Relaxed crystal structures

FeNiAl2 (Fm-3m), no spin, relaxed in r2SCAN:
{"group": "Fm-3m", "cell": {"a": 5.69}, "sites": [["Fe", "4a", 0, 0, 0], ["Ni", "4b", 0.5, 0.5, 0.5], ["Al", "8c", 0.25, 0.25, 0.25]]}

ReCoAl2 (Fm-3m), relaxed in r2SCAN:
{"group": "Fm-3m", "cell": {"a": 5.91}, "sites": [["Re", "4a", 0, 0, 0], ["Co", "4b", 0.5, 0.5, 0.5], ["Al", "8c", 0.25, 0.25, 0.25]]}

ReRuAl2 (P4/nmm), relaxed in r2SCAN:
{"group": "P4/nmm", "origin": 2, "cell": {"a": 3.051, "c": 11.865}, "sites": [["Re", "2c", 0.25, 0.25, 0.0607], ["Al", "2c", 0.25, 0.25, 0.7982], ["Ru", "2c", 0.25, 0.25, 0.3225], ["Al", "2c", 0.25, 0.25, 0.5669]]}

ReFeAl2 (P4/nmm), relaxed in r2SCAN:
{"group": "P4/nmm", "origin": 2, "cell": {"a": 2.979, "c": 11.8}, "sites": [["Re", "2c", 0.25, 0.25, 0.0636], ["Al", "2c", 0.25, 0.25, 0.7934], ["Fe", "2c", 0.25, 0.25, 0.3228], ["Al", "2c", 0.25, 0.25, 0.5699]]}

ReAl (P4/nmm), no spin, relaxed in r2SCAN:
{"group": "P4/nmm", "origin": 2, "cell": {"a": 3.082, "c": 5.942}, "sites": [["Re", "2c", 0.25, 0.25, 0.134], ["Al", "2c", 0.25, 0.25, 0.628]]}

WReAl2 (P4mm), relaxed in r2SCAN:
{"group": "P4mm", "cell": {"a": 3.145, "c": 5.928}, "sites": [["Re", "1a", 0, 0, 0], ["W", "1b", 0.5, 0.5, 0.2507], ["Al", "1a", 0, 0, 0.5056], ["Al", "1b", 0.5, 0.5, 0.7598]]}

ReMnAl2 (P4mm), relaxed in r2SCAN:
{"group": "P4mm", "cell": {"a": 3.056, "c": 5.82}, "sites": [["Re", "1a", 0, 0, 0], ["Mn", "1b", 0.5, 0.5, 0.2503], ["Al", "1a", 0, 0, 0.4807], ["Al", "1b", 0.5, 0.5, 0.7568]]}

WReAl2 (Pmma), relaxed in r2SCAN:
{"group": "Pmma", "cell": {"a": 4.458, "b": 4.452, "c": 5.911}, "sites": [["Re", "2e", 0.25, 0, 0.1278], ["W", "2f", 0.25, 0.5, 0.8775], ["Al", "2e", 0.25, 0, 0.6267], ["Al", "2f", 0.25, 0.5, 0.3723]]}
